Relaxed surfaces of V3SiC2 (P63/mmc)

Miller indices refer to the conventional cell with roughly a = 2.9 Å, c = 17.0 Å. A slab's termination, or an adsorbate's site, needn't be the most stable one. Unless it was free, the lattice is the bulk crystal's, which may come from another functional.

A (10-10) slab (16 C, 8 Si and 24 V atoms), relaxed in RPBE:
48
Lattice="2.9485 0 0 0 17.1471 0 0 0 27.3272" pbc="T T F"
Si 0 4.287 7.427
V 1.474 2.378 8.345
V 1.474 6.196 8.345
C 0 1.198 8.942
C 0 7.376 8.942
Si 1.474 4.287 9.879
V 1.474 0.121 9.965
V 1.474 8.452 9.965
C 0 9.788 10.587
C 0 15.933 10.587
V 0 2.376 10.763
V 0 6.198 10.763
V 1.474 10.796 11.481
V 1.474 14.924 11.481
C 1.474 1.257 11.583
C 1.474 7.316 11.583
Si 0 12.86 12.128
V 0 0.048 12.432
V 0 8.525 12.432
Si 0 4.287 12.465
C 1.474 9.817 13.184
C 1.474 15.904 13.184
V 1.474 2.354 13.277
V 1.474 6.219 13.277
C 0 1.243 14.143
C 0 7.33 14.143
V 0 10.928 14.05
V 0 14.793 14.05
V 1.474 8.622 14.895
Si 1.474 12.86 14.862
V 1.474 17.099 14.895
Si 1.474 4.287 15.199
C 0 9.831 15.744
C 0 15.89 15.744
V 0 2.223 15.846
V 0 6.351 15.846
V 1.474 10.949 16.564
V 1.474 14.771 16.564
C 1.474 1.214 16.741
C 1.474 7.359 16.741
V 0 8.695 17.362
Si 0 12.86 17.448
V 0 17.026 17.362
C 1.474 9.771 18.385
C 1.474 15.949 18.385
V 0 10.951 18.982
V 0 14.769 18.982
Si 1.474 12.86 19.9

A (10-10) slab with O added as an adsorbate (48 C, 1 O, 24 Si and 72 V atoms), relaxed in RPBE with the first 72 atoms held:
145
Lattice="8.8454 0 0 0 17.1471 0 0 0 27.3272" pbc="T T F"
Si 0 4.287 6.177
Si 2.948 4.287 6.177
Si 5.897 4.287 6.177
V 1.474 2.378 7.095
V 4.423 2.378 7.095
V 7.371 2.378 7.095
V 1.474 6.196 7.095
V 4.423 6.196 7.095
V 7.371 6.196 7.095
C 0 1.198 7.692
C 2.948 1.198 7.692
C 5.897 1.198 7.692
C 0 7.376 7.692
C 2.948 7.376 7.692
C 5.897 7.376 7.692
Si 1.474 4.287 8.629
Si 4.423 4.287 8.629
Si 7.371 4.287 8.629
V 1.474 0.121 8.715
V 4.423 0.121 8.715
V 7.371 0.121 8.715
V 1.474 8.452 8.715
V 4.423 8.452 8.715
V 7.371 8.452 8.715
C 0 9.788 9.337
C 2.948 9.788 9.337
C 5.897 9.788 9.337
C 0 15.933 9.337
C 2.948 15.933 9.337
C 5.897 15.933 9.337
V 0 2.376 9.513
V 2.948 2.376 9.513
V 5.897 2.376 9.513
V 0 6.198 9.513
V 2.948 6.198 9.513
V 5.897 6.198 9.513
V 1.474 10.796 10.231
V 4.423 10.796 10.231
V 7.371 10.796 10.231
V 1.474 14.924 10.231
V 4.423 14.924 10.231
V 7.371 14.924 10.231
C 1.474 1.257 10.333
C 4.423 1.257 10.333
C 7.371 1.257 10.333
C 1.474 7.316 10.333
C 4.423 7.316 10.333
C 7.371 7.316 10.333
Si 0 12.86 10.878
Si 2.948 12.86 10.878
Si 5.897 12.86 10.878
V 0 0.048 11.182
V 2.948 0.048 11.182
V 5.897 0.048 11.182
Si 0 4.287 11.215
Si 2.948 4.287 11.215
Si 5.897 4.287 11.215
V 0 8.525 11.182
V 2.948 8.525 11.182
V 5.897 8.525 11.182
C 1.474 9.817 11.934
C 4.423 9.817 11.934
C 7.371 9.817 11.934
C 1.474 15.904 11.934
C 4.423 15.904 11.934
C 7.371 15.904 11.934
V 1.474 2.354 12.027
V 4.423 2.354 12.027
V 7.371 2.354 12.027
V 1.474 6.219 12.027
V 4.423 6.219 12.027
V 7.371 6.219 12.027
V 2.95 10.926 12.799
V 5.897 10.924 12.801
V 8.844 10.926 12.799
V -0.001 14.795 12.796
V 2.949 14.795 12.796
V 5.897 14.795 12.794
C 0 1.243 12.892
C 2.948 1.243 12.892
C 5.897 1.242 12.891
C -0.001 7.33 12.892
C 2.949 7.33 12.892
C 5.897 7.331 12.892
V 1.474 8.621 13.641
V 4.425 8.624 13.648
V 7.369 8.624 13.648
Si 1.474 12.863 13.606
Si 4.419 12.86 13.604
Si 7.375 12.86 13.604
V 1.474 17.095 13.646
V 4.422 17.098 13.647
V 7.372 17.098 13.647
Si 1.474 4.286 13.946
Si 4.426 4.284 13.947
Si 7.368 4.284 13.947
C 0.001 9.838 14.494
C 2.947 9.838 14.494
C 5.897 9.831 14.498
C 0.004 15.883 14.495
C 2.944 15.883 14.495
C 5.897 15.885 14.492
V 0 2.226 14.593
V 2.949 2.226 14.593
V 5.897 2.228 14.591
V 2.952 6.348 14.594
V 5.897 6.348 14.596
V 8.842 6.348 14.594
V 1.474 10.96 15.325
V 4.425 10.954 15.314
V 7.369 10.954 15.314
V 1.474 14.763 15.318
V 4.42 14.769 15.306
V 7.374 14.769 15.306
C 1.474 1.21 15.487
C 4.421 1.212 15.485
C 7.373 1.212 15.485
C 1.474 7.356 15.471
C 4.427 7.358 15.492
C 7.367 7.358 15.492
V 2.95 8.698 16.103
V 5.897 8.695 16.119
V 8.844 8.698 16.103
V 0.004 17.021 16.114
V 2.944 17.021 16.114
V 5.897 17.031 16.105
Si 0.003 12.854 16.241
Si 2.946 12.854 16.241
Si 5.897 12.855 16.164
C 1.474 9.745 17.056
C 1.474 15.928 17.127
C 4.424 15.957 17.13
C 7.37 15.957 17.13
C 4.414 9.777 17.154
C 7.38 9.777 17.154
V 5.897 10.965 17.722
V 5.897 14.762 17.697
V 0.039 10.932 17.771
V 2.909 10.932 17.771
V 2.969 14.772 17.764
V 8.825 14.772 17.764
Si 4.465 12.9 18.645
Si 7.329 12.9 18.645
Si 1.474 13.148 18.896
O 1.474 11.494 19.19

A (10-10) slab with O added as an adsorbate (48 C, 1 O, 24 Si and 72 V atoms), relaxed in RPBE with the first 72 atoms held:
145
Lattice="8.8454 0 0 0 17.1471 0 0 0 27.3272" pbc="T T F"
Si 0 4.287 6.177
Si 2.948 4.287 6.177
Si 5.897 4.287 6.177
V 1.474 2.378 7.095
V 4.423 2.378 7.095
V 7.371 2.378 7.095
V 1.474 6.196 7.095
V 4.423 6.196 7.095
V 7.371 6.196 7.095
C 0 1.198 7.692
C 2.948 1.198 7.692
C 5.897 1.198 7.692
C 0 7.376 7.692
C 2.948 7.376 7.692
C 5.897 7.376 7.692
Si 1.474 4.287 8.629
Si 4.423 4.287 8.629
Si 7.371 4.287 8.629
V 1.474 0.121 8.715
V 4.423 0.121 8.715
V 7.371 0.121 8.715
V 1.474 8.452 8.715
V 4.423 8.452 8.715
V 7.371 8.452 8.715
C 0 9.788 9.337
C 2.948 9.788 9.337
C 5.897 9.788 9.337
C 0 15.933 9.337
C 2.948 15.933 9.337
C 5.897 15.933 9.337
V 0 2.376 9.513
V 2.948 2.376 9.513
V 5.897 2.376 9.513
V 0 6.198 9.513
V 2.948 6.198 9.513
V 5.897 6.198 9.513
V 1.474 10.796 10.231
V 4.423 10.796 10.231
V 7.371 10.796 10.231
V 1.474 14.924 10.231
V 4.423 14.924 10.231
V 7.371 14.924 10.231
C 1.474 1.257 10.333
C 4.423 1.257 10.333
C 7.371 1.257 10.333
C 1.474 7.316 10.333
C 4.423 7.316 10.333
C 7.371 7.316 10.333
Si 0 12.86 10.878
Si 2.948 12.86 10.878
Si 5.897 12.86 10.878
V 0 0.048 11.182
V 2.948 0.048 11.182
V 5.897 0.048 11.182
Si 0 4.287 11.215
Si 2.948 4.287 11.215
Si 5.897 4.287 11.215
V 0 8.525 11.182
V 2.948 8.525 11.182
V 5.897 8.525 11.182
C 1.474 9.817 11.934
C 4.423 9.817 11.934
C 7.371 9.817 11.934
C 1.474 15.904 11.934
C 4.423 15.904 11.934
C 7.371 15.904 11.934
V 1.474 2.354 12.027
V 4.423 2.354 12.027
V 7.371 2.354 12.027
V 1.474 6.219 12.027
V 4.423 6.219 12.027
V 7.371 6.219 12.027
V 0 10.927 12.798
V 2.947 10.928 12.796
V 5.898 10.928 12.796
V 0 14.793 12.798
V 2.947 14.792 12.796
V 5.898 14.792 12.796
C 0 1.237 12.886
C 2.951 1.234 12.884
C 5.894 1.234 12.884
C 0 7.337 12.886
C 2.951 7.339 12.884
C 5.894 7.339 12.884
V 1.474 8.626 13.642
V 4.423 8.631 13.643
V 7.372 8.626 13.642
Si 1.474 12.86 13.609
Si 4.423 12.86 13.607
Si 7.371 12.86 13.609
V 1.474 17.095 13.642
V 4.423 17.089 13.643
V 7.372 17.095 13.642
Si 1.626 4.287 13.872
Si 7.219 4.287 13.872
Si 4.423 4.287 14.024
C 0 9.838 14.498
C 2.948 9.84 14.494
C 5.897 9.84 14.494
C 0 15.883 14.498
C 2.948 15.88 14.494
C 5.897 15.88 14.494
V 0 2.191 14.612
V 2.966 2.196 14.589
V 5.879 2.196 14.589
V 0 6.383 14.612
V 2.966 6.378 14.589
V 5.879 6.378 14.589
O 0 4.287 14.847
V 1.474 10.953 15.314
V 4.423 10.957 15.314
V 7.372 10.953 15.314
V 1.474 14.768 15.314
V 4.423 14.764 15.314
V 7.372 14.768 15.314
C 1.47 1.215 15.498
C 4.423 1.184 15.496
C 7.375 1.215 15.498
C 1.47 7.359 15.498
C 4.423 7.389 15.496
C 7.375 7.359 15.498
V 0 8.709 16.124
V 2.948 8.709 16.113
V 5.897 8.709 16.113
V 0 17.012 16.124
V 2.948 17.012 16.113
V 5.897 17.012 16.113
Si 0 12.86 16.195
Si 2.945 12.86 16.205
Si 5.9 12.86 16.205
C 1.471 9.778 17.142
C 4.423 9.782 17.134
C 7.374 9.778 17.142
C 1.471 15.942 17.142
C 4.423 15.939 17.134
C 7.374 15.942 17.142
V 0 10.965 17.741
V 2.946 10.955 17.741
V 5.899 10.955 17.741
V 0 14.756 17.741
V 2.946 14.766 17.741
V 5.899 14.766 17.741
Si 1.484 12.86 18.661
Si 4.423 12.86 18.658
Si 7.361 12.86 18.661

A (10-10) slab (48 C, 24 Si and 72 V atoms), relaxed in RPBE with the first 72 atoms held:
144
Lattice="8.8454 0 0 0 17.1471 0 0 0 27.3272" pbc="T T F"
Si 0 4.287 6.177
Si 2.948 4.287 6.177
Si 5.897 4.287 6.177
V 1.474 2.378 7.095
V 4.423 2.378 7.095
V 7.371 2.378 7.095
V 1.474 6.196 7.095
V 4.423 6.196 7.095
V 7.371 6.196 7.095
C 0 1.198 7.692
C 2.948 1.198 7.692
C 5.897 1.198 7.692
C 0 7.376 7.692
C 2.948 7.376 7.692
C 5.897 7.376 7.692
Si 1.474 4.287 8.629
Si 4.423 4.287 8.629
Si 7.371 4.287 8.629
V 1.474 0.121 8.715
V 4.423 0.121 8.715
V 7.371 0.121 8.715
V 1.474 8.452 8.715
V 4.423 8.452 8.715
V 7.371 8.452 8.715
C 0 9.788 9.337
C 2.948 9.788 9.337
C 5.897 9.788 9.337
C 0 15.933 9.337
C 2.948 15.933 9.337
C 5.897 15.933 9.337
V 0 2.376 9.513
V 2.948 2.376 9.513
V 5.897 2.376 9.513
V 0 6.198 9.513
V 2.948 6.198 9.513
V 5.897 6.198 9.513
V 1.474 10.796 10.231
V 4.423 10.796 10.231
V 7.371 10.796 10.231
V 1.474 14.924 10.231
V 4.423 14.924 10.231
V 7.371 14.924 10.231
C 1.474 1.257 10.333
C 4.423 1.257 10.333
C 7.371 1.257 10.333
C 1.474 7.316 10.333
C 4.423 7.316 10.333
C 7.371 7.316 10.333
Si 0 12.86 10.878
Si 2.948 12.86 10.878
Si 5.897 12.86 10.878
V 0 0.048 11.182
V 2.948 0.048 11.182
V 5.897 0.048 11.182
Si 0 4.287 11.215
Si 2.948 4.287 11.215
Si 5.897 4.287 11.215
V 0 8.525 11.182
V 2.948 8.525 11.182
V 5.897 8.525 11.182
C 1.474 9.817 11.934
C 4.423 9.817 11.934
C 7.371 9.817 11.934
C 1.474 15.904 11.934
C 4.423 15.904 11.934
C 7.371 15.904 11.934
V 1.474 2.354 12.027
V 4.423 2.354 12.027
V 7.371 2.354 12.027
V 1.474 6.219 12.027
V 4.423 6.219 12.027
V 7.371 6.219 12.027
V 0 10.925 12.798
V 2.948 10.925 12.798
V 5.897 10.925 12.798
V 0 14.796 12.798
V 2.948 14.796 12.798
V 5.897 14.796 12.797
C 0 1.245 12.892
C 2.949 1.245 12.892
C 5.897 1.245 12.892
C 0 7.329 12.892
C 2.949 7.329 12.892
C 5.897 7.329 12.892
V 1.474 8.621 13.646
V 4.423 8.621 13.646
V 7.371 8.621 13.646
Si 1.474 12.861 13.608
Si 4.422 12.861 13.609
Si 7.372 12.861 13.609
V 1.474 17.1 13.646
V 4.423 17.1 13.646
V 7.371 17.1 13.646
Si 1.474 4.287 13.95
Si 4.423 4.287 13.951
Si 7.371 4.287 13.951
C 0 9.831 14.495
C 2.948 9.831 14.495
C 5.897 9.831 14.494
C 0 15.89 14.494
C 2.948 15.89 14.494
C 5.897 15.89 14.494
V 0 2.225 14.596
V 2.949 2.225 14.596
V 5.897 2.225 14.596
V 0 6.349 14.596
V 2.949 6.349 14.596
V 5.897 6.349 14.596
V 1.474 10.949 15.312
V 4.422 10.949 15.312
V 7.372 10.949 15.312
V 1.474 14.773 15.312
V 4.423 14.773 15.311
V 7.371 14.773 15.311
C 1.474 1.213 15.489
C 4.423 1.213 15.49
C 7.371 1.213 15.49
C 1.474 7.362 15.489
C 4.423 7.362 15.49
C 7.371 7.362 15.49
V 0 8.697 16.114
V 2.949 8.697 16.114
V 5.897 8.698 16.115
V 0 17.025 16.114
V 2.949 17.025 16.114
V 5.897 17.024 16.114
Si 0 12.861 16.196
Si 2.948 12.861 16.196
Si 5.897 12.861 16.192
C 1.474 9.772 17.137
C 4.423 9.775 17.135
C 7.371 9.775 17.135
C 1.474 15.949 17.135
C 4.423 15.947 17.135
C 7.371 15.947 17.135
V 0.002 10.957 17.734
V 2.947 10.957 17.734
V 5.897 10.961 17.733
V 0.001 14.765 17.734
V 2.947 14.765 17.734
V 5.897 14.761 17.733
Si 1.474 12.861 18.652
Si 4.417 12.861 18.65
Si 7.377 12.861 18.65
